Relaxed surfaces of La2TeO2 (I4/mmm)

Miller indices refer to the conventional cell with roughly a = 4.1 Å, c = 13.1 Å. A slab's termination, or an adsorbate's site, needn't be the most stable one. Unless it was free, the lattice is the bulk crystal's, which may come from another functional.

A (103) slab (10 La, 10 O and 5 Te atoms), relaxed in r2SCAN:
25
Lattice="4.1311 0 0 -2.0655 9.038 0 0 0 29.1727" pbc="T T F"
O 2.066 2.33 7.912
La 2.066 0.056 8.607
La 0 3.194 8.614
Te 2.066 6.265 8.592
O 0 0.955 9.336
O 0 8.636 10.874
Te 2.066 3.369 11.541
La 0 6.305 11.478
La 0 0.438 11.703
O 2.066 7.195 12.343
O 0 5.762 13.83
La 0 3.492 14.529
Te 2.066 0.541 14.586
La 2.066 6.628 14.643
O 2.066 4.358 15.342
O 0 2.925 16.83
La 0 0.644 17.47
Te 0 6.751 17.631
La 2.066 3.815 17.694
O 2.066 1.484 18.298
O 0 0.127 19.837
La 2.066 1.026 20.566
Te 0 3.855 20.58
La 2.066 6.926 20.558
O 0 7.79 21.26

A (215) slab (14 La, 14 O and 7 Te atoms), relaxed in r2SCAN:
35
Lattice="9.2373 0 0 -4.6187 8.0386 0 0 0 25.6067" pbc="T T F"
O 2.715 5.941 7.975
La 4.353 4.472 8.122
Te 1.963 2.155 8.328
O 5.354 6.309 8.713
La 3.758 7.963 8.777
La 0.935 5.466 9.392
O -0.77 6.887 9.528
Te 7.237 3.125 9.562
O 1.898 7.504 10.177
La 4.592 0.904 10.282
La -2.703 6.484 10.712
O -4.6 8.017 10.902
Te 3.669 4.292 11.34
O 2.769 0.485 11.694
La 0.959 2.013 11.706
La 2.8 7.563 12.376
O 5.539 1 12.472
Te 0 5.307 12.803
O 8.317 1.576 13.135
La 6.437 3.052 13.231
La 3.66 0.563 13.901
O 1.85 2.091 13.912
Te 5.568 6.323 14.267
O 4.6 2.598 14.704
La 2.703 4.131 14.895
La 0.027 1.672 15.324
O 7.339 3.111 15.43
Te 2 7.49 16.044
O 0.77 3.727 16.079
La -0.935 5.148 16.215
La 5.479 2.652 16.829
O 3.883 4.306 16.894
Te 2.656 0.421 17.278
La 4.884 6.143 17.485
O 6.523 4.674 17.632

A (001) slab (8 La, 8 O and 4 Te atoms), relaxed in r2SCAN:
20
Lattice="5.8422 0 0 0 5.8422 0 0 0 28.7987" pbc="T T F"
Te 0 0 8.143
La 2.921 0 9.923
La 0 2.921 9.923
O 1.497 1.497 11.112
O 4.345 1.497 11.112
O 1.497 4.345 11.112
O 4.345 4.345 11.112
La 0 0 12.226
La 2.921 2.921 12.38
Te 2.921 0 14.399
Te 0 2.921 14.399
La 0 0 16.419
La 2.921 2.921 16.573
O 1.424 1.424 17.687
O 4.418 1.424 17.687
O 1.424 4.418 17.687
O 4.418 4.418 17.687
La 2.921 0 18.875
La 0 2.921 18.875
Te 2.921 2.921 20.656

A (219) slab (18 La, 18 O and 9 Te atoms), relaxed in r2SCAN:
45
Lattice="9.2373 0 0 -2.7712 10.6021 0 0 0 25.3851" pbc="T T F"
Te 1.905 2.681 8.047
O -0.998 7.795 7.974
La -0.04 9.967 8.151
O 1.668 8.436 8.445
La 0.723 6.436 8.452
O 4.786 9.364 8.993
La 8.412 0.941 9.246
Te 7.39 4.322 9.316
La 6.416 7.843 9.405
O -1.801 9.978 9.615
O 3.756 0.14 10.061
La 4.59 2.418 10.307
La 2.88 9.26 10.305
Te 3.602 5.84 10.415
O 6.469 0.93 10.587
O 0.026 1.537 11.307
La 0.926 3.742 11.453
Te -0.059 7.252 11.578
La 1.915 0.109 11.688
O 2.796 2.3 11.844
O 5.528 3.054 12.396
La 6.499 5.211 12.628
Te 5.542 8.692 12.693
La 7.357 1.571 12.757
O -0.909 3.729 12.99
O 1.822 4.482 13.541
La 2.703 6.673 13.697
Te 1.906 10.133 13.808
La 3.693 3.04 13.932
O 4.592 5.245 14.078
O 7.387 5.853 14.798
Te 1.017 0.942 14.97
La 0.029 4.364 15.078
La -1.032 8.124 15.08
O 0.862 6.642 15.324
O 3.649 7.406 15.77
La 4.669 9.541 15.98
Te 6.466 2.46 16.069
La 5.444 5.841 16.139
O 6.299 8.02 16.393
La 3.896 0.347 16.933
O 0.18 8.948 16.94
La 1.888 7.418 17.234
Te 2.713 4.102 17.339
O 2.846 9.589 17.411

A (102) slab (12 La, 12 O and 6 Te atoms), relaxed in r2SCAN:
30
Lattice="4.1311 0 0 0 15.5375 0 0 0 25.6581" pbc="T T F"
La 0 6.911 7.958
O 2.066 7.866 8.306
Te 2.066 4.303 8.465
O 2.066 0.484 8.565
La 0 1.472 9.103
La 2.066 13.956 9.693
O 0 7.196 10.171
Te 0 11.183 10.16
O 0 14.978 10.241
La 2.066 8.282 10.651
La 0 5.072 11.377
O 2.066 6.174 11.928
Te 2.066 2.249 11.986
O 2.066 13.953 11.994
La 0 14.976 12.673
La 2.066 11.785 12.985
O 0 5.051 13.73
Te 0 8.976 13.672
O 0 12.809 13.664
La 2.066 6.152 14.281
La 0 2.942 15.007
O 2.066 11.784 15.417
Te 2.066 0.041 15.498
O 2.066 4.029 15.487
La 0 12.806 15.965
La 2.066 9.752 16.555
O 0 10.741 17.093
Te 0 6.921 17.193
O 0 3.358 17.352
La 2.066 4.314 17.7

A (101) slab (16 La, 16 O and 8 Te atoms), relaxed in r2SCAN:
40
Lattice="7.1986 0 0 2.3707 7.9147 0 0 0 31.4056" pbc="T T F"
Te 6.999 0.028 8.102
O 4.848 4.982 8.848
O 3.523 1.121 8.915
La 6.294 6.803 9.052
La 5.133 2.701 9.186
La 1.831 1.544 10.432
La 3.135 5.585 10.364
O 3.519 3.252 10.755
O 4.793 7.197 10.794
Te 7.258 4.349 11.371
Te 5.938 0.427 11.967
O 3.6 5.412 12.729
O 2.383 1.429 12.768
La 4.058 3.097 13.073
La 5.288 7.05 13.113
La 1.922 5.911 14.342
La 0.719 1.926 14.382
O 2.398 3.599 14.694
O 3.601 7.545 14.738
Te 6.063 4.65 15.508
Te 4.778 0.728 15.897
O 1.245 1.778 16.711
O 2.412 5.747 16.667
La 2.924 3.452 17.024
La 4.091 7.382 17.064
La 6.784 2.28 18.333
La 7.924 6.243 18.293
O 1.259 3.948 18.638
O 2.414 7.88 18.677
Te 4.903 4.951 19.438
Te 3.583 1.029 20.035
O 8.418 6.095 20.611
O 7.323 2.126 20.651
La 1.812 3.834 20.974
La 2.879 7.707 21.042
La 5.708 2.677 22.22
La 6.918 6.489 22.353
O 7.318 4.256 22.49
O 5.993 0.396 22.557
Te 3.842 5.35 23.304

A (102) slab (24 La, 24 O and 12 Te atoms), relaxed in r2SCAN with the first 26 atoms held:
60
Lattice="8.2621 0 0 0 15.5375 0 0 0 26.1358" pbc="T T F"
O 0 1.688 11.319
O 4.131 1.688 11.319
O 0 9.456 11.319
O 4.131 9.456 11.319
Te 0 13.341 11.319
Te 4.131 13.341 11.319
La 2.066 10.469 11.954
La 6.197 10.469 11.954
La 0 7.345 12.432
La 4.131 7.345 12.432
O 2.066 0.589 13.068
O 6.197 0.589 13.068
Te 2.066 4.474 13.068
Te 6.197 4.474 13.068
O 2.066 8.358 13.068
O 6.197 8.358 13.068
La 0 1.602 13.704
La 4.131 1.602 13.704
La 2.066 14.016 14.181
La 6.197 14.016 14.181
O 0 7.26 14.817
O 4.131 7.26 14.817
Te 0 11.144 14.817
Te 4.131 11.144 14.817
O 0 15.028 14.817
O 4.131 15.028 14.817
O 0 11.399 7.893
O 4.131 11.631 7.946
Te 0 15.211 7.954
La 1.969 12.452 8.462
La 6.293 12.452 8.462
La 0 9.323 9.028
La 4.131 9.446 9.014
Te 2.079 6.709 9.567
Te 6.183 6.709 9.567
O 2.059 10.43 9.566
O 6.204 10.43 9.566
O 2.076 2.866 9.716
O 6.186 2.866 9.716
La 0 3.791 10.14
La 4.131 3.804 10.25
La 2.017 0.746 10.662
La 6.245 0.746 10.662
La 2.017 8.202 15.474
La 6.245 8.202 15.474
La 4.131 5.143 15.886
La 0 5.156 15.996
O 2.076 6.082 16.419
O 6.186 6.082 16.419
Te 2.079 2.238 16.568
Te 6.183 2.238 16.568
O 2.059 14.055 16.57
O 6.204 14.055 16.57
La 4.131 15.039 17.122
La 0 15.162 17.108
La 1.969 12.033 17.674
La 6.293 12.033 17.674
Te 0 9.274 18.182
O 4.131 12.854 18.19
O 0 13.086 18.243

A (105) slab (24 La, 24 O and 12 Te atoms), relaxed in r2SCAN:
60
Lattice="8.2621 0 0 -2.0655 12.2453 0 0 0 28.9576" pbc="T T F"
Te 0.002 0.45 7.861
O 2.048 5.323 8.519
O 6.217 5.321 8.524
La 1.968 3.01 8.64
La 6.297 3.009 8.641
O 4.132 3.487 9.417
La 4.133 5.941 9.408
La 0.003 6.047 9.45
O 0.002 3.675 9.641
Te 2.071 8.824 10.07
Te 6.184 8.724 10.162
O 2.078 1.78 10.617
O 6.185 1.777 10.616
La -0.068 11.544 10.655
La 4.198 11.541 10.658
La 4.132 2.368 11.632
O 2.065 12.238 11.571
O 0 0.008 11.723
La -0.001 2.368 11.679
Te 2.084 5.285 12.229
Te 6.176 5.233 12.261
O 4.142 10.549 12.805
O -0.012 10.552 12.803
La 4.133 8.141 12.904
La -0.002 8.156 12.902
La 6.195 11.146 13.843
La 2.066 11.156 13.76
O 2.066 8.81 13.927
O 6.195 8.801 13.951
Te 2.077 1.811 14.469
Te 6.185 1.775 14.488
O 0.001 7.03 15.007
O 4.13 7.021 15.03
La 0.002 4.685 15.115
La 4.13 4.675 15.198
La 2.064 7.69 16.053
La 6.199 7.675 16.055
O 2.055 5.282 16.153
O 6.208 5.279 16.155
Te 4.112 10.546 16.728
Te 0.02 10.599 16.696
O 0 3.578 17.234
La 0.001 1.217 17.278
La 4.13 1.218 17.325
O 4.132 3.593 17.386
O 2.077 1.809 18.341
O 6.184 1.806 18.34
La 1.998 4.29 18.3
La 6.265 4.287 18.303
Te 0.012 7.107 18.795
Te 4.125 7.007 18.888
O 6.195 12.156 19.316
O 4.13 0.099 19.541
La 6.194 9.784 19.507
La 2.064 9.89 19.55
La 1.965 0.577 20.317
La 6.295 0.576 20.318
O -0.021 10.51 20.434
O 4.148 10.508 20.438
Te -0.002 3.136 21.097
